Relaxed point defects in TiO2 (I41/amd)

Each is one defect in a periodic cell, named by the atoms that it adds and removes. Nearby atoms may have rearranged, and its site needn't be the most stable one. Unless it was free, the lattice is the bulk crystal's, which may come from another functional.

One interstitial Fe atom (FeO48Ti24, charge +2, atomic moments summing to 3.9 μB), loosely relaxed in r2SCAN:
73
Lattice="0 0 9.5834 -7.5558 7.5558 0 -9.4447 -1.8889 4.7917" pbc="T T T"
Ti -3.727 2.851 1.195
Ti -7.438 6.69 1.206
O -9.451 6.439 1.525
O -5.623 2.789 1.601
O -7.555 2.778 3.156
O -3.766 2.841 3.192
O -11.336 6.643 3.155
O -7.565 6.646 3.154
Ti -5.695 -0.942 3.608
Ti -9.434 2.799 3.58
Ti -5.644 2.819 3.606
Ti -9.461 6.635 3.581
O -9.442 0.937 3.977
O -5.658 0.939 4.004
O -1.883 0.94 3.976
O -13.174 4.719 3.985
O -9.433 4.717 4.005
O -5.699 4.715 3.984
O -9.44 2.832 5.55
O -9.473 6.604 5.55
O -9.492 -0.929 5.585
O -5.656 -0.948 5.576
O -13.235 2.837 5.571
O -5.701 2.829 5.575
Ti -9.442 4.716 5.925
Ti -5.667 0.94 5.99
Ti -1.91 0.92 5.983
Ti -9.425 0.956 5.984
Ti -13.19 4.728 5.964
Ti -5.699 4.705 5.961
O -7.556 0.935 6.389
O -11.319 0.981 6.397
O -3.782 0.969 6.39
O -11.308 4.717 6.401
O -7.584 4.733 6.402
O -15.08 4.766 6.374
O -5.667 0.93 7.975
O -1.899 0.903 7.962
O -9.436 0.95 7.963
O -13.253 4.696 7.952
O -5.635 4.722 7.951
O -9.442 4.714 8.133
Ti -7.556 0.936 8.372
Ti -3.781 0.944 8.372
Ti -11.319 0.952 8.373
Ti -15.118 4.721 8.397
Ti -11.4 4.723 8.355
Ti -7.488 4.711 8.357
O -7.552 -0.949 8.797
O -11.331 2.829 8.808
O -7.52 2.826 8.804
O -3.763 2.827 8.797
O -11.358 6.607 8.807
O -7.545 6.606 8.81
Fe -9.45 4.723 10.168
O -11.305 0.921 10.376
O -7.615 0.928 10.38
O -3.736 0.954 10.382
O -15.123 4.71 10.363
O -11.45 4.718 10.407
O -7.45 4.718 10.406
Ti -7.609 -0.972 10.776
Ti -11.453 2.746 10.786
Ti -7.429 2.743 10.789
Ti -11.466 6.693 10.79
O -9.44 3.005 11.109
O -9.463 -0.969 11.187
O -5.716 -0.897 11.184
O -13.257 2.795 11.163
O -11.324 2.78 12.734
O -7.568 -0.975 12.775
Ti -9.464 -0.963 13.164
Ti -13.217 2.826 13.189

One interstitial Fe atom (FeO48Ti24, charge +3, atomic moments summing to 2.9 μB), loosely relaxed in r2SCAN:
73
Lattice="0 0 9.5834 -7.5558 7.5558 0 -9.4447 -1.8889 4.7917" pbc="T T T"
Ti -3.733 2.862 1.182
Ti -7.432 6.711 1.188
O -9.453 6.426 1.474
O -5.637 2.832 1.58
O -7.574 2.746 3.134
O -11.326 6.655 3.133
O -7.578 6.651 3.129
O -3.782 2.826 3.174
Ti -5.695 -0.952 3.594
Ti -9.44 2.757 3.585
Ti -5.655 2.808 3.593
Ti -9.467 6.653 3.587
O -9.453 0.912 3.965
O -5.663 0.928 3.988
O -1.886 0.943 3.964
O -13.16 4.712 3.98
O -9.439 4.705 3.978
O -5.721 4.701 3.979
O -9.447 2.816 5.528
O -9.478 6.597 5.529
O -5.656 -0.962 5.567
O -9.5 -0.936 5.579
O -13.206 2.837 5.555
O -5.713 2.821 5.566
Ti -9.447 4.703 5.862
Ti -9.431 0.942 5.984
Ti -5.673 0.929 5.975
Ti -1.915 0.912 5.981
Ti -13.186 4.723 5.957
Ti -5.713 4.689 5.954
O -7.563 0.918 6.376
O -11.325 0.976 6.387
O -3.786 0.963 6.376
O -15.08 4.703 6.353
O -11.28 4.71 6.424
O -7.623 4.714 6.425
O -13.252 4.696 7.949
O -5.647 4.707 7.948
O -5.673 0.92 7.955
O -1.904 0.869 7.954
O -9.442 0.962 7.955
Ti -11.402 4.721 8.347
O -9.449 4.705 8.287
Ti -7.498 4.692 8.349
Ti -7.556 0.916 8.353
Ti -3.791 0.944 8.352
Ti -11.331 0.951 8.35
Ti -15.131 4.703 8.381
O -7.557 -0.967 8.779
O -11.386 2.824 8.803
O -7.491 2.812 8.802
O -3.772 2.823 8.779
O -11.404 6.6 8.803
O -7.504 6.589 8.806
O -15.167 4.688 10.347
Fe -9.452 4.709 10.326
O -11.307 0.905 10.37
O -7.609 0.897 10.371
O -3.748 0.963 10.373
O -11.319 4.709 10.423
O -7.585 4.703 10.423
Ti -7.613 -1.005 10.762
Ti -11.47 2.703 10.767
Ti -7.428 2.689 10.772
Ti -11.476 6.725 10.77
O -13.267 2.835 11.143
O -9.449 2.989 11.06
O -9.468 -0.982 11.178
O -5.712 -0.966 11.161
O -11.323 2.755 12.71
O -7.563 -0.98 12.757
Ti -9.463 -0.984 13.14
Ti -13.216 2.823 13.175

One interstitial Fe atom (FeO96Ti48, charge +4, atomic moments summing to 3.8 μB), relaxed in r2SCAN:
145
Lattice="0 -7.5558 9.5834 0 7.5558 9.5834 -11.3336 -7.5558 0" pbc="T T T"
O -3.69 -2.832 0.892
Ti -11.188 -8.342 1.198
Ti -7.618 -4.723 1.171
O -1.891 -1.104 1.464
O -5.706 -4.705 1.581
O -3.761 -4.786 3.139
O -3.76 -0.878 3.14
O -0.02 -0.88 3.14
O -7.561 -4.709 3.179
Ti -9.423 -8.497 3.606
Ti -9.451 -4.726 3.597
Ti -5.692 -4.723 3.608
Ti -1.892 -0.932 3.634
O -1.89 -2.833 3.943
O -9.438 -6.607 3.989
O -5.675 -6.614 3.99
O -5.616 -2.832 3.972
O -1.889 0.949 3.973
O -1.89 -4.724 5.543
O -1.891 -0.942 5.544
O -9.443 -8.5 5.56
O -9.488 -4.716 5.585
O -5.673 -4.721 5.561
O -5.673 -0.944 5.561
O -1.891 2.83 5.573
Ti -9.462 -10.388 5.954
Ti -9.434 -6.605 5.976
Ti -5.681 -6.617 5.978
Ti -9.386 -2.833 5.96
Ti -5.648 -2.833 5.954
Ti -1.888 -2.833 5.962
Ti -1.891 0.972 5.995
O -7.558 -6.611 6.373
O -3.776 -6.585 6.386
O -7.551 -2.833 6.358
O -3.769 -2.832 6.36
O -0.01 -2.833 6.36
O -3.776 0.92 6.386
O -0.006 0.92 6.385
O -0.081 4.722 6.468
O -9.459 -10.387 7.938
O -5.654 -2.831 7.938
O -1.889 -2.833 7.935
O -1.891 -6.678 7.965
O -9.444 -6.612 7.96
O -5.671 -6.607 7.961
O -9.402 -2.831 7.965
O -5.671 0.944 7.96
O -1.89 1.014 7.965
Ti -11.326 -6.622 8.338
Ti -3.789 -6.597 8.339
Ti -11.221 -2.833 8.322
Ti -3.77 -2.831 8.339
Ti -0.008 -2.833 8.34
Ti -3.788 0.936 8.338
Ti -7.61 -10.387 8.385
Ti -7.559 -6.609 8.374
Ti -7.502 -2.831 8.384
Ti -7.559 0.946 8.374
O -1.89 4.723 8.473
O -7.576 -8.5 8.778
O -3.879 -8.508 8.823
O -11.235 -4.712 8.823
O -7.538 -4.72 8.777
O -3.772 -4.723 8.77
O -0.008 -4.724 8.771
O -11.236 -0.952 8.823
O -7.537 -0.944 8.778
O -3.77 -0.941 8.77
O -0.009 -0.941 8.77
O -3.878 2.843 8.822
O -11.328 -10.388 10.339
O -3.786 -2.832 10.339
O -7.593 -10.388 10.356
O -7.556 -6.61 10.361
O -3.738 -6.573 10.376
O -0.046 -6.572 10.376
O -7.521 -2.832 10.355
O -7.557 0.946 10.361
O -3.738 0.908 10.375
O -0.044 0.908 10.374
Fe -1.89 4.723 10.402
O -0.09 4.723 10.476
Ti -7.619 -8.498 10.754
Ti -3.927 -8.343 10.781
Ti -11.187 -4.879 10.781
Ti -7.494 -4.723 10.753
Ti -3.771 -4.675 10.773
Ti -0.009 -4.676 10.773
Ti -3.771 -0.989 10.772
Ti -0.009 -0.989 10.773
Ti -7.494 -0.942 10.754
Ti -3.927 2.678 10.78
O -1.89 2.993 11.047
O -9.463 -12.286 11.181
O -9.463 -8.49 11.181
O -5.706 -8.516 11.165
O -9.408 -4.707 11.164
O -5.651 -4.729 11.181
O -1.89 -4.687 11.177
O -9.409 -0.958 11.163
O -1.891 -0.977 11.177
O -5.651 -0.935 11.181
O -0.021 2.772 12.722
O -7.562 -8.51 12.763
O -7.552 -4.709 12.762
O -3.774 -4.705 12.757
O -0.005 -4.706 12.757
O -7.552 -0.956 12.762
O -3.774 -0.96 12.757
O -0.006 -0.959 12.757
Ti -1.89 -4.764 13.143
Ti -1.891 -0.901 13.143
Ti -9.453 -8.493 13.18
Ti -5.695 -8.496 13.192
Ti -9.42 -4.723 13.189
Ti -5.661 -4.727 13.18
Ti -5.663 -0.938 13.18
Ti -1.891 2.823 13.217
O -9.446 -10.388 13.589
O -9.439 -6.613 13.572
O -5.675 -6.607 13.573
O -9.496 -2.832 13.554
O -5.667 -2.833 13.589
O -1.889 -2.833 13.58
O -1.89 0.942 13.556
O -9.442 -4.721 15.144
O -9.488 -8.505 15.168
O -5.628 -4.717 15.168
O -5.627 -0.948 15.168
O -1.89 -0.939 15.156
Ti -1.889 -2.833 15.425
Ti -5.726 -2.833 15.543
Ti -9.434 -6.616 15.56
Ti -5.681 -6.605 15.562
Ti -1.89 0.918 15.578
O -7.561 -2.832 15.942
O -7.558 -6.61 15.957
O -0.005 0.97 15.969
O -3.699 -2.832 16.05
O -9.444 -6.608 17.544
O -5.711 -2.833 17.549
Ti -11.327 -6.601 17.922
Ti -3.891 -2.831 17.905
O -7.576 -4.72 18.361

One interstitial Fe atom (FeO96Ti48, charge +1, atomic moments summing to 3 μB), loosely relaxed in r2SCAN:
145
Lattice="0 -7.5558 9.5834 0 7.5558 9.5834 -11.3336 -7.5558 0" pbc="T T T"
O -3.927 -2.834 0.835
Ti -11.25 -8.451 1.214
Ti -7.584 -4.726 1.205
O -1.888 -1.07 1.549
O -5.701 -4.765 1.625
O -7.563 -4.716 3.206
O -3.773 -4.747 3.182
O -3.774 -0.92 3.183
O -0.003 -0.919 3.182
Ti -9.429 -8.495 3.615
Ti -9.449 -4.724 3.611
Ti -5.682 -4.727 3.616
Ti -5.683 -0.94 3.617
Ti -1.89 -0.932 3.616
O -9.441 -6.609 4.014
O -5.665 -6.614 4.014
O -5.646 -2.834 4.001
O -1.887 -2.833 3.99
O -1.887 0.951 4.003
O -9.448 -8.499 5.59
O -9.448 -4.722 5.596
O -5.668 -4.723 5.591
O -1.891 -4.724 5.57
O -5.668 -0.943 5.591
O -1.891 -0.943 5.571
O -1.891 2.835 5.611
Ti -9.458 -10.389 5.987
Ti -9.441 -6.611 6.002
Ti -5.672 -6.614 6.002
Ti -9.41 -2.834 5.982
Ti -5.655 -2.834 5.987
Ti -1.89 -2.834 5.982
Ti -5.673 0.946 6.002
Ti -1.89 0.95 6.005
O -7.557 -6.611 6.404
O -3.779 -6.605 6.403
O -11.33 -2.833 6.41
O -7.538 -2.833 6.392
O -3.77 -2.832 6.396
O -0.01 -2.832 6.395
O -3.779 0.941 6.403
O -0.002 0.94 6.403
O -9.458 -10.391 7.977
O -9.445 -6.61 7.987
O -5.668 -6.614 7.987
O -1.89 -6.614 7.983
O -9.4 -2.832 7.971
O -5.653 -2.835 7.978
O -1.889 -2.835 7.974
O -5.668 0.946 7.987
O -1.89 0.945 7.982
O -1.889 4.723 8.111
Ti -7.589 -10.389 8.398
Ti -7.557 -6.611 8.395
Ti -3.78 -6.609 8.385
Ti -0.001 -6.61 8.385
Ti -11.257 -2.834 8.355
Ti -7.523 -2.833 8.399
Ti -3.771 -2.832 8.39
Ti -0.009 -2.833 8.388
Ti -7.558 0.946 8.395
Ti -3.781 0.945 8.385
Ti -0.002 0.943 8.384
O -7.571 -8.502 8.802
O -3.791 -8.497 8.804
O -11.321 -4.725 8.803
O -7.538 -4.722 8.803
O -3.771 -4.721 8.801
O -0.005 -4.721 8.801
O -11.322 -0.941 8.804
O -7.536 -0.945 8.803
O -3.771 -0.945 8.801
O -0.005 -0.945 8.8
O -3.789 2.831 8.804
Fe -1.89 4.724 10.147
O -7.562 -10.39 10.385
O -7.557 -6.612 10.379
O -3.764 -6.599 10.388
O -0.015 -6.6 10.388
O -11.185 -2.833 10.419
O -7.551 -2.833 10.386
O -3.778 -2.833 10.38
O 0 -2.833 10.38
O -7.557 0.944 10.379
O -3.765 0.933 10.388
O -0.014 0.933 10.387
Ti -7.584 -8.499 10.788
Ti -3.862 -8.45 10.798
Ti -11.249 -4.773 10.797
Ti -7.525 -4.726 10.788
Ti -3.769 -4.71 10.79
Ti -0.004 -4.71 10.791
Ti -3.769 -0.957 10.79
Ti -0.005 -0.959 10.79
Ti -7.525 -0.943 10.788
Ti -3.86 2.784 10.798
O -1.888 2.96 11.131
O -9.454 -12.283 11.203
O -9.454 -8.494 11.203
O -5.701 -8.457 11.208
O -9.41 -4.765 11.207
O -5.655 -4.728 11.203
O -1.888 -4.705 11.208
O -1.888 -0.959 11.208
O -9.41 -0.9 11.207
O -5.655 -0.937 11.203
O -7.563 -8.509 12.789
O -7.547 -4.716 12.789
O -3.772 -4.713 12.785
O -0.004 -4.714 12.785
O -7.547 -0.953 12.789
O -3.772 -0.956 12.785
O -0.004 -0.956 12.784
O -0.003 2.807 12.765
Ti -9.45 -8.498 13.194
Ti -9.428 -4.727 13.198
Ti -5.661 -4.723 13.193
Ti -1.888 -4.717 13.195
Ti -5.661 -0.943 13.193
Ti -1.889 -0.949 13.195
Ti -1.886 2.822 13.199
O -9.441 -10.389 13.593
O -9.441 -6.614 13.597
O -5.666 -6.609 13.597
O -9.461 -2.833 13.583
O -5.665 -2.834 13.592
O -1.886 -2.834 13.641
O -1.888 0.937 13.586
O -9.448 -8.5 15.179
O -9.448 -4.723 15.173
O -5.668 -4.722 15.178
O -5.667 -0.945 15.179
O -1.89 -0.945 15.194
Ti -9.442 -6.613 15.586
Ti -5.701 -2.834 15.566
Ti -1.888 -2.834 15.597
Ti -1.89 0.938 15.589
O -7.557 -6.61 15.988
O -7.574 -2.831 15.974
O -3.782 -2.832 15.993
O -0.002 0.952 15.986
O -9.445 -6.615 17.57
O -5.711 -2.837 17.553
Ti -3.854 -2.832 17.938
O -7.573 -4.722 18.386
